Relaxed structures from a DFT study of gaseous Ga(OH)3; name: trihydroxogallium

They can include metastable forms and fragments. An ion may have rearranged or come apart. Learned potentials proposed many of the starting structures.

The neutral form of Ga(OH)3 (1 Ga, 3 H and 3 O atoms, singlet), relaxed in ωB97X-D3(BJ):
7
pbc="F F F"
Ga 0 -0.001 -0.001
O 1.55 -0.611 -0.617
H 2.016 0.012 -1.18
O -0.554 1.627 -0.449
H -1.402 1.866 -0.065
O -0.997 -1.017 1.061
H -0.612 -1.876 1.25

The cation of Ga(OH)3 (1 Ga, 3 H and 3 O atoms, charge +1, doublet), relaxed in ωB97X-D3(BJ):
7
pbc="F F F"
Ga -0.126 0.088 -0.384
O 1.066 0.369 0.966
H 1.683 -0.34 1.216
O -0.65 0.488 -1.965
H -0.099 1.062 -2.513
O -0.735 -1.023 0.941
H -1.141 -0.644 1.74

The anion of Ga(OH)3 (1 Ga, 3 H and 3 O atoms, charge -1, doublet), relaxed in ωB97X-D3(BJ):
7
pbc="F F F"
Ga 0.348 0.332 0.654
O 1.597 -0.555 -0.441
H 1.604 -0.072 -1.274
O -0.503 1.615 -0.43
H -1.441 1.399 -0.403
O -0.964 -0.938 1.114
H -0.642 -1.781 0.779
